Relaxed structures from a DFT study of a Si dangling bond (backed by three N) near the interface of Si3N4 on the polar faces of GaN

They can include metastable forms and reference structures, such as a clean host or a free molecule. Learned potentials proposed many of the starting structures, and made any amorphous part.

A reaction's end (Ga75H22N146Si50, net moment 1 μB), relaxed in r2SCAN:
293
Lattice="11.4786 0 0 -0.4415 11.4701 0 -0.2932 -0.2245 23.9293" pbc="T T T"
H 7.303 10.257 0.003
N 10.166 1.224 0.431
N 0.048 6.622 0.549
N 9.189 4.394 0.692
N 1.696 0.425 0.837
N 7.002 1.956 0.791
N 3.846 2.707 0.838
N 0.772 3.562 0.837
N 6.145 4.973 0.768
N 2.18 8.849 0.83
N 10.555 9.626 0.788
N 4.311 11.083 0.773
N 3.07 5.769 0.866
N 5.281 8.069 0.891
N 8.329 7.333 0.965
N 7.436 10.386 0.995
Ga 8.746 2.49 1.25
Ga 9.248 10.963 1.315
Ga 6.544 0.257 1.429
Ga 0.412 1.673 1.351
Ga 5.7 3.161 1.406
Ga 10.958 4.869 1.42
Ga 4.765 6.252 1.416
Ga 1.796 7.021 1.366
Ga 10.156 7.829 1.356
Ga 0.856 10.176 1.388
Ga 3.382 0.895 1.453
Ga 2.593 4.08 1.466
Ga 7.856 5.539 1.486
Ga 3.93 9.329 1.487
Ga 7.015 8.6 1.561
N 0.364 1.735 3.331
N 8.805 2.497 3.267
N 10.975 4.826 3.341
N 10.118 7.842 3.317
N 9.231 10.932 3.294
N 6.544 0.187 3.387
N 3.483 0.941 3.402
N 5.662 3.252 3.366
N 2.579 3.996 3.408
N 7.882 5.536 3.4
N 4.825 6.31 3.385
N 1.703 7.084 3.352
N 3.92 9.357 3.406
N 0.826 10.118 3.361
N 7.013 8.606 3.463
Ga 1.69 0.446 3.986
Ga 10.101 1.231 3.989
Ga 7.02 1.986 3.954
Ga 3.909 2.728 4.026
Ga 0.811 3.503 3.996
Ga 9.221 4.256 3.988
Ga 6.107 5.02 4.026
Ga 3.033 5.801 3.983
Ga -0.041 6.595 4.019
Ga 8.362 7.328 4.019
Ga 2.132 8.856 4.02
Ga 10.541 9.642 3.976
Ga 7.466 10.421 4.003
Ga 4.355 11.151 4.049
Ga 5.238 8.077 4.056
N 7.013 1.982 5.926
N 9.223 4.269 5.937
N 3.028 5.801 5.947
N 10.535 9.645 5.935
N 1.694 0.454 5.958
N 10.1 1.219 5.953
N 3.908 2.739 5.976
N 0.815 3.506 5.952
N 6.12 5.027 5.965
N -0.059 6.578 5.964
N 8.35 7.341 5.959
N 5.233 8.092 5.99
N 2.137 8.872 5.968
N 7.461 10.411 5.955
N 4.35 11.156 5.994
Ga 6.566 0.205 6.596
Ga 3.452 0.961 6.618
Ga 0.386 1.728 6.623
Ga 8.769 2.487 6.585
Ga 5.679 3.238 6.592
Ga 2.583 4.02 6.599
Ga 10.987 4.784 6.592
Ga 7.89 5.548 6.563
Ga 4.789 6.296 6.6
Ga 1.719 7.083 6.594
Ga 10.11 7.875 6.601
Ga 7.01 8.622 6.575
Ga 3.901 9.368 6.609
Ga 0.815 10.148 6.619
Ga 9.222 10.908 6.608
N 8.763 2.495 8.537
N 5.671 3.235 8.542
N 10.997 4.789 8.543
N 7.884 5.564 8.5
N 4.792 6.288 8.546
N 1.722 7.088 8.535
N 7.001 8.627 8.518
N 3.895 9.356 8.548
N 6.551 0.194 8.558
N 3.449 0.966 8.573
N 0.393 1.727 8.596
N 2.581 4.018 8.557
N 10.114 7.904 8.55
N 0.821 10.148 8.59
N 9.219 10.908 8.569
Ga 9.209 4.3 9.128
Ga -0.05 6.6 9.138
Ga 8.338 7.354 9.119
Ga 5.238 8.083 9.138
Ga 10.09 1.227 9.195
Ga 6.997 1.978 9.187
Ga 3.901 2.75 9.215
Ga 0.837 3.513 9.242
Ga 6.133 5.016 9.155
Ga 3.016 5.799 9.198
Ga 2.137 8.859 9.222
Ga 7.447 10.397 9.186
Ga 4.321 11.141 9.173
Ga 1.711 0.442 9.283
Ga 10.55 9.68 9.283
N 8.347 7.379 11.034
N 10.066 1.244 11.135
N 9.2 4.342 11.051
N 6.144 4.987 11.106
N 3.006 5.803 11.142
N -0.057 6.636 11.057
N 5.247 8.05 11.074
N 4.277 11.096 11.108
N 6.995 1.964 11.155
N 3.897 2.76 11.17
N 0.828 3.528 11.239
N 2.146 8.835 11.179
N 7.431 10.396 11.154
N 1.72 0.43 11.266
N 10.556 9.745 11.316
Ga 6.477 0.158 11.709
Ga 8.776 2.567 11.697
Ga 10.962 4.87 11.654
Ga 7.873 5.625 11.714
Ga 4.798 6.253 11.7
Ga 10.094 7.899 11.73
Ga 7 8.589 11.7
Ga 3.933 9.285 11.748
Ga 5.669 3.221 11.773
Ga 1.677 7.052 11.816
Ga 3.492 0.967 11.861
Ga 0.353 1.713 11.854
Ga 2.603 4.054 11.923
Ga 9.128 11.002 11.867
Ga 0.929 10.106 12.012
H 3.768 1.127 13.443
H 0.211 1.519 13.391
N 6.096 -0.003 13.538
N 8.949 2.953 13.549
N 10.794 5.203 13.586
N 8.082 5.778 13.63
N 5.009 6.103 13.596
N 9.997 7.823 13.627
N 6.982 8.282 13.589
N 1.402 7.127 13.738
N 4.055 8.683 13.739
N 2.942 4.28 13.798
N 9.023 -0.005 13.93
N 5.572 3.138 13.861
H -0.016 4.537 14.005
N 1.559 9.815 13.964
H 6.542 3.387 14.088
Si 9.15 4.575 14.08
Si 8.401 7.421 14.146
H 4.261 9.62 14.121
Si 5.492 7.611 14.188
Si -0.218 6.84 14.266
Si 4.548 4.652 14.351
H 0.443 2.656 14.454
Si 2.38 8.337 14.48
H 9.316 10.964 14.482
Si 5.586 1.329 14.564
Si 6.953 11.179 14.607
Si 8.831 1.716 14.709
N 0.544 3.398 15.151
N 7.247 1.376 15.268
Si 2.165 3.91 15.267
Si 0.881 10.59 15.26
N 1.506 0.798 15.509
N 9.201 4.329 15.747
N 10.657 10.635 15.691
N 3.354 2.737 15.844
N 4.645 0.457 15.895
N 10.088 1.833 15.912
N 5.689 7.649 15.898
N 8.468 7.863 15.852
N 6.579 10.177 15.912
N -0.388 6.796 16.015
N 4.698 4.832 16.082
Si 10.609 3.457 16.175
N 2.8 8.041 16.168
Si -0.116 0.797 16.288
Si 3.008 1.174 16.275
H 9.046 5.12 16.358
N 1.942 5.257 16.401
Si 7.034 8.593 16.423
Si 9.803 7.587 16.9
Si 4.372 7.927 16.895
N 1.278 10.021 16.903
Si 5.263 10.866 16.907
Si 4.527 3.34 16.974
H 6.414 2.063 17.054
Si 3.439 5.395 17.201
Si 0.488 5.754 17.162
Si -0.373 10.191 17.315
N 4.243 9.577 17.525
N 11.068 4.205 17.615
Si 2.506 9.164 17.603
N 5.687 2.363 17.709
H 6.826 6.012 17.765
N 2.587 1.349 17.926
N -0.154 0.313 18.011
N 10.289 8.912 17.958
N 9.403 6.429 18.082
N 4.066 6.697 18.097
N 7.074 8.783 18.13
N 6.849 0.128 18.158
N 3.489 4 18.195
H 2.043 0.608 18.341
N 0.587 6.746 18.602
H 8.734 2.136 18.66
Si 7.918 5.982 18.751
Si 2.665 2.729 18.933
Si 7.366 10.368 18.86
Si 5.907 1.279 19.14
N 9.636 2.202 19.127
Si 10.055 3.884 19.053
N 8.348 4.426 19.325
N 2.105 8.846 19.338
Si 10.355 0.681 19.425
Si 10.543 6.513 19.396
N 8.966 10.669 19.517
Si 6.488 8.135 19.682
Si 10.085 9.273 19.669
Si 4.274 6.277 19.823
N 4.969 -0.064 19.94
Si 1.598 7.264 19.942
N 1.291 3.022 19.963
N 3.803 2.301 20.122
N 10.921 4.969 20.082
N 5.422 4.901 20.167
N 7.481 6.87 20.172
N 2.564 5.859 20.267
N 4.888 7.933 20.264
N 6.623 9.767 20.294
N 6.395 2.476 20.36
Si 7.112 4.043 20.431
N 9.853 7.753 20.354
N 2.136 0.311 20.508
Si 1.12 4.649 20.61
N -0.039 9.878 20.603
Si 1.708 10.056 20.585
Si 3.77 0.739 20.79
Si 4.892 3.366 20.754
Si 4.768 9.735 20.787
N 10.985 0.934 21.138
Si 1.127 1.594 21.054
H -0.397 10.691 21.121
Si 8.601 7.339 21.521
H 0.147 8.22 21.519
N 0.702 7.366 21.561
N 3.137 9.871 21.676
Si 7.232 10.216 21.866
N 8.333 0.377 22.112
N 7.369 4.302 22.172
N 0.793 4.827 22.322
N 8.33 8.928 22.255
N 4.523 3.623 22.417
N 9.572 6.013 22.373
N 5.534 10.164 22.387
N 4.076 0.933 22.468
H 7.545 0.926 22.479
Si 9.809 1.283 22.494
N 1.678 2.293 22.537
N 10.133 3.042 22.525
H 7.317 7.184 22.49
H 5.449 6.097 22.567
Si -0.154 6.23 22.649
Si 8.977 4.399 22.843
Si 5.789 4.713 22.946
Si 3.431 2.399 23.046
Si 0.393 3.354 23.044
Si 4.046 10.824 22.953
H 1.939 8.622 23.737
H 10.2 9.391 23.696
H 5.024 7.889 23.801
H 7.946 7.144 23.872

A reaction's end (Ga75H22N146Si50, net moment 1 μB), relaxed in r2SCAN:
293
Lattice="11.4786 0 0 -0.4415 11.4701 0 -0.2932 -0.2245 23.9293" pbc="T T T"
H 7.247 10.304 0.02
N 10.161 1.233 0.442
N 0.035 6.631 0.541
N 9.186 4.405 0.684
N 1.687 0.436 0.837
N 6.993 1.968 0.795
N 3.84 2.715 0.836
N 0.763 3.568 0.834
N 6.133 4.983 0.762
N 2.168 8.861 0.832
N 10.54 9.638 0.78
N 4.303 11.092 0.779
N 3.056 5.779 0.889
N 8.306 7.357 0.925
N 5.271 8.083 0.899
N 7.419 10.408 1.009
Ga 8.739 2.5 1.249
Ga 10.136 7.842 1.344
Ga 9.234 10.975 1.314
Ga 6.529 0.275 1.444
Ga 0.402 1.68 1.356
Ga 5.693 3.174 1.406
Ga 10.952 4.877 1.417
Ga 4.763 6.269 1.415
Ga 1.777 7.041 1.37
Ga 0.842 10.186 1.382
Ga 3.374 0.902 1.452
Ga 2.579 4.074 1.466
Ga 7.848 5.562 1.457
Ga 3.919 9.339 1.49
Ga 7.003 8.619 1.557
N 0.356 1.743 3.334
N 8.797 2.506 3.267
N 10.968 4.834 3.337
N 10.107 7.849 3.307
N 9.221 10.94 3.294
N 6.534 0.199 3.398
N 3.474 0.95 3.402
N 5.654 3.262 3.366
N 2.571 4.003 3.406
N 7.876 5.551 3.377
N 4.816 6.318 3.383
N 1.693 7.092 3.351
N 3.91 9.366 3.41
N 0.816 10.125 3.357
N 7.004 8.615 3.461
Ga 1.682 0.452 3.985
Ga 10.092 1.239 3.989
Ga 7.013 1.998 3.957
Ga 3.903 2.735 4.027
Ga 0.802 3.51 3.997
Ga 9.211 4.269 3.979
Ga 6.103 5.031 4.018
Ga 3.025 5.808 3.981
Ga -0.052 6.604 4.015
Ga 8.353 7.337 4.014
Ga 2.122 8.866 4.02
Ga 10.532 9.649 3.973
Ga 7.457 10.43 4.004
Ga 5.231 8.086 4.055
Ga 4.345 11.159 4.053
N 7.008 1.989 5.928
N 9.216 4.276 5.931
N 3.022 5.806 5.945
N 10.529 9.649 5.933
N 1.688 0.459 5.958
N 10.094 1.225 5.953
N 3.902 2.744 5.976
N 0.809 3.512 5.952
N 6.115 5.034 5.959
N -0.066 6.584 5.961
N 8.344 7.346 5.955
N 5.227 8.097 5.989
N 2.13 8.877 5.968
N 7.455 10.416 5.956
N 4.343 11.161 5.997
Ga 6.56 0.21 6.597
Ga 3.446 0.967 6.62
Ga 0.38 1.733 6.622
Ga 8.764 2.494 6.584
Ga 5.674 3.245 6.59
Ga 2.577 4.025 6.598
Ga 10.98 4.79 6.589
Ga 7.885 5.554 6.562
Ga 4.785 6.301 6.598
Ga 1.713 7.087 6.592
Ga 10.104 7.88 6.599
Ga 7.005 8.626 6.574
Ga 3.895 9.373 6.61
Ga 0.809 10.153 6.619
Ga 9.216 10.913 6.607
N 8.759 2.498 8.536
N 5.667 3.238 8.541
N 10.993 4.792 8.541
N 7.88 5.567 8.498
N 4.789 6.29 8.544
N 1.718 7.09 8.533
N 10.11 7.906 8.548
N 6.997 8.629 8.517
N 3.892 9.358 8.549
N 6.548 0.196 8.558
N 3.446 0.968 8.575
N 0.39 1.729 8.595
N 2.577 4.02 8.556
N 0.817 10.15 8.59
N 9.215 10.91 8.568
Ga 9.206 4.302 9.126
Ga -0.053 6.602 9.137
Ga 8.335 7.356 9.119
Ga 5.234 8.084 9.138
Ga 10.087 1.229 9.194
Ga 6.994 1.98 9.187
Ga 3.898 2.752 9.215
Ga 0.834 3.515 9.24
Ga 6.129 5.019 9.155
Ga 3.014 5.802 9.197
Ga 2.134 8.861 9.221
Ga 7.444 10.399 9.185
Ga 4.319 11.143 9.174
Ga 1.707 0.444 9.282
Ga 10.546 9.681 9.282
N 9.199 4.341 11.05
N 8.345 7.378 11.033
N 10.064 1.244 11.134
N 6.142 4.986 11.106
N 3.006 5.803 11.143
N -0.059 6.636 11.056
N 5.246 8.048 11.074
N 4.277 11.095 11.11
N 6.994 1.961 11.154
N 3.896 2.758 11.17
N 0.828 3.528 11.238
N 2.146 8.833 11.178
N 7.43 10.395 11.154
N 1.718 0.429 11.265
N 10.555 9.744 11.315
Ga 6.477 0.156 11.712
Ga 8.774 2.565 11.696
Ga 10.961 4.868 11.651
Ga 7.872 5.624 11.714
Ga 4.798 6.252 11.703
Ga 10.092 7.898 11.73
Ga 6.999 8.588 11.701
Ga 3.933 9.283 11.749
Ga 5.669 3.219 11.774
Ga 1.676 7.051 11.815
Ga 3.491 0.965 11.862
Ga 0.351 1.712 11.852
Ga 2.604 4.053 11.923
Ga 9.127 11.001 11.866
Ga 0.93 10.104 12.009
H 3.768 1.12 13.443
H 0.208 1.52 13.389
N 6.103 -0.011 13.543
N 8.946 2.948 13.548
N 10.794 5.198 13.583
N 8.082 5.774 13.63
N 5.013 6.099 13.599
N 9.997 7.819 13.627
N 6.983 8.28 13.59
N 1.402 7.123 13.738
N 4.059 8.678 13.741
N 2.951 4.272 13.797
N 9.026 -0.011 13.93
N 5.579 3.131 13.862
H -0.014 4.534 14.002
N 1.568 9.811 13.957
H 6.551 3.379 14.085
Si 9.15 4.57 14.079
Si 8.401 7.417 14.146
H 4.264 9.615 14.123
Si 5.496 7.607 14.193
Si -0.218 6.835 14.263
H 0.447 2.656 14.449
Si 4.557 4.645 14.354
Si 2.384 8.332 14.48
H 9.324 10.961 14.479
Si 5.596 1.321 14.57
Si 6.96 11.166 14.614
Si 8.834 1.709 14.707
N 0.551 3.395 15.149
N 7.255 1.367 15.274
Si 2.175 3.9 15.265
Si 0.894 10.592 15.25
N 1.52 0.8 15.503
N 9.203 4.323 15.746
N 10.669 10.638 15.675
N 3.367 2.73 15.845
N 4.655 0.449 15.9
N 10.096 1.83 15.906
N 5.693 7.642 15.904
N 8.469 7.854 15.853
N 6.589 10.166 15.924
N -0.388 6.784 16.012
N 4.71 4.825 16.085
Si 10.613 3.454 16.171
N 2.804 8.035 16.168
Si -0.104 0.799 16.279
Si 3.02 1.168 16.277
H 9.043 5.113 16.358
N 1.954 5.248 16.397
Si 7.038 8.58 16.44
Si 9.804 7.578 16.896
Si 4.375 7.919 16.9
N 1.288 10.021 16.893
Si 5.271 10.856 16.915
Si 4.539 3.332 16.977
H 6.423 2.05 17.059
Si 3.449 5.385 17.203
Si 0.5 5.747 17.15
Si -0.364 10.191 17.296
N 4.248 9.569 17.528
N 11.073 4.203 17.611
Si 2.511 9.16 17.6
N 5.696 2.351 17.715
H 6.808 6.037 17.837
N 2.595 1.342 17.926
N 10.301 8.91 17.938
N -0.145 0.309 18.002
N 9.395 6.428 18.086
N 4.065 6.69 18.101
N 6.856 0.111 18.169
N 3.498 3.991 18.195
N 7.087 8.759 18.152
H 2.052 0.6 18.34
H 8.745 2.129 18.646
N 0.601 6.743 18.584
Si 7.924 5.982 18.793
Si 2.671 2.722 18.934
Si 7.373 10.352 18.879
Si 10.061 3.878 19.049
Si 5.917 1.265 19.147
N 9.643 2.197 19.119
N 8.354 4.417 19.332
N 2.108 8.842 19.334
Si 10.363 0.677 19.418
Si 10.564 6.505 19.37
N 8.979 10.665 19.503
Si 10.11 9.289 19.642
Si 6.502 8.117 19.718
Si 4.275 6.27 19.828
N 4.978 -0.071 19.949
Si 1.603 7.261 19.937
N 1.293 3.019 19.96
N 3.806 2.296 20.127
N 10.926 4.97 20.074
N 5.428 4.895 20.168
N 7.498 6.852 20.247
N 2.558 5.847 20.257
N 9.896 7.764 20.315
N 4.894 7.918 20.271
N 6.641 9.747 20.317
N 6.398 2.465 20.365
Si 7.118 4.026 20.435
N 2.142 0.313 20.508
Si 1.123 4.646 20.607
N -0.028 9.882 20.596
Si 1.719 10.057 20.582
Si 3.776 0.733 20.796
Si 4.895 3.362 20.754
Si 4.781 9.729 20.803
N 10.989 0.93 21.135
Si 1.131 1.592 21.052
H -0.388 10.695 21.112
Si 8.693 7.366 21.47
H 0.159 8.226 21.513
N 0.698 7.362 21.553
N 3.139 9.876 21.674
Si 7.261 10.089 21.916
N 8.365 0.281 22.146
N 7.372 4.283 22.172
N 0.776 4.826 22.319
N 8.206 8.741 22.321
N 4.522 3.636 22.415
N 9.548 6.022 22.363
N 5.532 10.143 22.404
H 7.564 0.82 22.498
N 4.08 0.935 22.473
Si 9.805 1.254 22.497
N 1.678 2.297 22.535
N 10.125 3.029 22.519
H 5.542 6.121 22.555
Si -0.161 6.235 22.645
Si 8.974 4.39 22.835
Si 5.798 4.721 22.939
Si 3.432 2.403 23.043
Si 0.383 3.349 23.04
H 3.218 6.522 22.986
Si 4.052 10.823 22.958
H 1.941 8.621 23.739
H 10.174 9.397 23.688
H 7.957 7.287 23.843
H 4.996 7.898 23.807

A reaction's end (Ga75H22N146Si50, net moment 1 μB), relaxed in HSE06:
293
Lattice="11.4786 0 0 -0.4415 11.4701 0 -0.2932 -0.2245 23.9293" pbc="T T T"
H 7.257 10.289 0.023
N 10.164 1.232 0.443
N 0.034 6.63 0.535
N 9.188 4.406 0.68
N 6.996 1.965 0.813
N 3.839 2.711 0.837
N 0.767 3.567 0.831
N 6.134 4.987 0.76
N 2.168 8.858 0.846
N 10.542 9.637 0.791
N 4.307 11.085 0.773
N 1.688 0.432 0.86
N 3.058 5.774 0.899
N 8.312 7.36 0.93
N 5.279 8.078 0.917
N 7.423 10.402 1.011
Ga 8.741 2.501 1.251
Ga 9.235 10.973 1.32
Ga 6.533 0.269 1.446
Ga 0.406 1.682 1.359
Ga 5.691 3.172 1.405
Ga 10.955 4.875 1.412
Ga 4.758 6.263 1.424
Ga 1.78 7.03 1.373
Ga 10.14 7.841 1.351
Ga 0.843 10.183 1.399
Ga 3.379 0.898 1.455
Ga 2.584 4.078 1.471
Ga 7.851 5.564 1.454
Ga 3.923 9.335 1.496
Ga 7.009 8.615 1.571
N 0.356 1.743 3.337
N 8.8 2.505 3.269
N 10.97 4.833 3.335
N 10.109 7.846 3.314
N 9.222 10.938 3.3
N 6.535 0.194 3.401
N 3.478 0.946 3.406
N 5.655 3.26 3.368
N 2.571 3.998 3.412
N 7.878 5.55 3.377
N 4.819 6.315 3.392
N 1.692 7.089 3.357
N 3.912 9.363 3.416
N 0.816 10.123 3.37
N 7.008 8.613 3.473
Ga 1.684 0.452 3.986
Ga 10.093 1.238 3.992
Ga 7.014 1.995 3.954
Ga 3.904 2.732 4.029
Ga 0.803 3.509 3.999
Ga 9.213 4.268 3.98
Ga 6.106 5.028 4.021
Ga 3.026 5.804 3.981
Ga -0.051 6.6 4.018
Ga 8.355 7.333 4.02
Ga 2.124 8.861 4.025
Ga 10.532 9.646 3.979
Ga 7.459 10.428 4.011
Ga 5.232 8.083 4.061
Ga 4.347 11.156 4.058
N 7.009 1.986 5.928
N 9.216 4.274 5.932
N 3.023 5.804 5.948
N 10.529 9.646 5.939
N 1.689 0.457 5.96
N 10.094 1.222 5.956
N 3.904 2.741 5.979
N 0.809 3.51 5.954
N 6.117 5.031 5.962
N -0.065 6.581 5.964
N 8.345 7.342 5.96
N 5.228 8.094 5.994
N 2.131 8.874 5.973
N 7.456 10.414 5.962
N 4.345 11.158 6.001
Ga 6.561 0.208 6.599
Ga 3.447 0.964 6.621
Ga 0.381 1.731 6.622
Ga 8.764 2.492 6.584
Ga 5.675 3.242 6.591
Ga 2.578 4.022 6.598
Ga 10.98 4.787 6.591
Ga 7.886 5.551 6.565
Ga 4.785 6.297 6.599
Ga 1.714 7.083 6.594
Ga 10.104 7.876 6.603
Ga 7.006 8.624 6.578
Ga 3.896 9.37 6.613
Ga 0.81 10.15 6.619
Ga 9.217 10.911 6.611
N 8.759 2.496 8.537
N 5.668 3.235 8.542
N 10.992 4.789 8.543
N 7.881 5.563 8.502
N 4.789 6.286 8.546
N 1.717 7.086 8.536
N 6.997 8.626 8.522
N 6.549 0.193 8.561
N 3.447 0.964 8.577
N 0.389 1.727 8.595
N 2.578 4.018 8.557
N 10.109 7.903 8.552
N 3.893 9.355 8.553
N 0.817 10.147 8.591
N 9.215 10.908 8.572
Ga 9.206 4.299 9.128
Ga -0.053 6.599 9.139
Ga 8.335 7.353 9.121
Ga 5.235 8.08 9.14
Ga 10.087 1.227 9.193
Ga 6.994 1.978 9.187
Ga 3.898 2.749 9.214
Ga 0.834 3.513 9.239
Ga 6.128 5.015 9.156
Ga 3.014 5.798 9.199
Ga 2.134 8.857 9.22
Ga 7.443 10.396 9.188
Ga 4.32 11.139 9.176
Ga 1.707 0.441 9.28
Ga 10.546 9.678 9.283
N 8.344 7.374 11.036
N 10.063 1.241 11.133
N 9.199 4.337 11.052
N 6.142 4.981 11.108
N 3.005 5.801 11.145
N -0.06 6.632 11.058
N 5.246 8.043 11.077
N 4.28 11.088 11.113
N 6.993 1.96 11.155
N 3.896 2.755 11.169
N 0.829 3.527 11.235
N 2.145 8.83 11.178
N 7.429 10.392 11.159
N 1.718 0.424 11.26
N 10.553 9.74 11.316
Ga 6.477 0.155 11.716
Ga 8.774 2.562 11.696
Ga 10.961 4.865 11.651
Ga 7.872 5.62 11.714
Ga 4.798 6.247 11.706
Ga 10.09 7.894 11.731
Ga 6.998 8.583 11.704
Ga 3.931 9.277 11.746
Ga 0.353 1.711 11.843
Ga 5.666 3.214 11.773
Ga 1.674 7.05 11.816
Ga 3.49 0.96 11.858
Ga 2.605 4.051 11.921
Ga 9.128 10.999 11.861
Ga 0.929 10.102 12.005
H 3.745 1.112 13.442
H 0.212 1.518 13.387
N 6.107 0.009 13.55
N 8.946 2.947 13.547
N 10.797 5.193 13.584
N 8.085 5.767 13.629
N 5.016 6.088 13.601
N 9.991 7.81 13.627
N 6.98 8.269 13.593
N 1.395 7.127 13.738
N 4.055 8.669 13.74
N 2.948 4.273 13.799
N 9.025 -0.004 13.937
N 5.575 3.124 13.871
H -0.016 4.531 14.007
N 1.565 9.81 13.958
H 6.544 3.378 14.09
Si 9.155 4.567 14.075
Si 8.397 7.408 14.148
H 4.263 9.602 14.125
Si 5.492 7.598 14.192
Si -0.224 6.83 14.261
Si 4.551 4.638 14.358
H 0.456 2.654 14.461
Si 2.38 8.333 14.479
H 9.322 10.973 14.486
Si 5.607 1.333 14.582
Si 6.96 11.179 14.621
Si 8.841 1.713 14.711
N 0.556 3.395 15.155
N 7.261 1.372 15.285
Si 2.177 3.908 15.271
Si 0.898 10.594 15.252
N 1.526 0.8 15.508
N 9.207 4.319 15.741
N 10.675 10.645 15.674
N 3.368 2.738 15.846
N 4.66 0.463 15.901
N 10.105 1.833 15.905
N 5.691 7.643 15.902
N 8.465 7.851 15.853
N 6.588 10.17 15.923
N -0.395 6.779 16.009
N 4.699 4.827 16.089
Si 10.616 3.456 16.168
N 2.804 8.036 16.169
Si -0.095 0.801 16.279
Si 3.024 1.176 16.278
H 9.046 5.105 16.355
N 1.947 5.249 16.406
Si 7.035 8.584 16.433
Si 9.802 7.577 16.894
Si 4.376 7.924 16.898
N 1.287 10.022 16.891
Si 5.272 10.862 16.914
Si 4.533 3.336 16.981
H 6.412 2.044 17.06
Si 3.443 5.389 17.206
Si 0.487 5.746 17.15
Si -0.364 10.194 17.294
N 4.244 9.574 17.517
N 11.066 4.21 17.609
Si 2.511 9.159 17.592
N 5.687 2.349 17.713
H 6.804 6.047 17.842
N 2.592 1.353 17.923
N 10.298 8.91 17.93
N -0.143 0.31 17.999
N 9.395 6.427 18.086
N 4.064 6.694 18.099
N 7.083 8.766 18.147
N 6.843 0.117 18.169
N 3.504 3.998 18.205
H 2.044 0.614 18.334
N 0.592 6.747 18.578
H 8.744 2.137 18.665
Si 7.925 5.989 18.795
Si 2.678 2.724 18.938
Si 7.368 10.359 18.871
Si 10.06 3.887 19.045
Si 5.9 1.275 19.146
N 9.651 2.205 19.116
N 8.353 4.423 19.332
N 2.108 8.841 19.325
Si 10.367 0.682 19.415
Si 10.562 6.51 19.372
N 8.977 10.671 19.492
Si 10.105 9.294 19.63
Si 6.502 8.123 19.712
Si 4.273 6.278 19.822
N 4.98 -0.069 19.947
Si 1.595 7.261 19.922
N 1.304 3.027 19.964
N 3.819 2.286 20.119
N 10.929 4.974 20.071
N 5.423 4.91 20.202
N 2.553 5.852 20.245
N 7.495 6.857 20.245
N 9.889 7.772 20.311
N 4.894 7.929 20.258
N 6.642 9.752 20.311
N 6.395 2.478 20.357
Si 7.116 4.037 20.436
N 2.139 0.316 20.499
Si 1.125 4.655 20.603
N -0.027 9.886 20.576
Si 1.718 10.06 20.565
Si 3.774 0.724 20.798
Si 4.895 3.359 20.76
Si 4.787 9.743 20.79
Si 1.132 1.598 21.048
N 10.992 0.932 21.133
H -0.384 10.698 21.094
N 0.686 7.356 21.532
Si 8.688 7.369 21.466
H 0.141 8.215 21.483
N 3.143 9.891 21.655
Si 7.264 10.089 21.91
N 8.374 0.276 22.151
N 7.376 4.284 22.168
N 0.777 4.828 22.316
N 8.199 8.739 22.318
N 4.515 3.619 22.417
N 9.545 6.023 22.357
N 5.532 10.146 22.393
H 7.573 0.817 22.492
N 4.073 0.931 22.473
Si 9.812 1.253 22.503
N 1.676 2.296 22.535
N 10.131 3.028 22.523
H 3.503 7.438 22.456
Si -0.168 6.231 22.636
Si 8.978 4.39 22.834
H 3.328 6.798 22.803
Si 5.788 4.727 22.926
Si 3.423 2.394 23.046
Si 0.384 3.35 23.039
Si 4.056 10.822 22.952
H 10.182 9.398 23.702
H 5.023 7.893 23.829
H 1.93 8.633 23.756
H 7.963 7.292 23.851
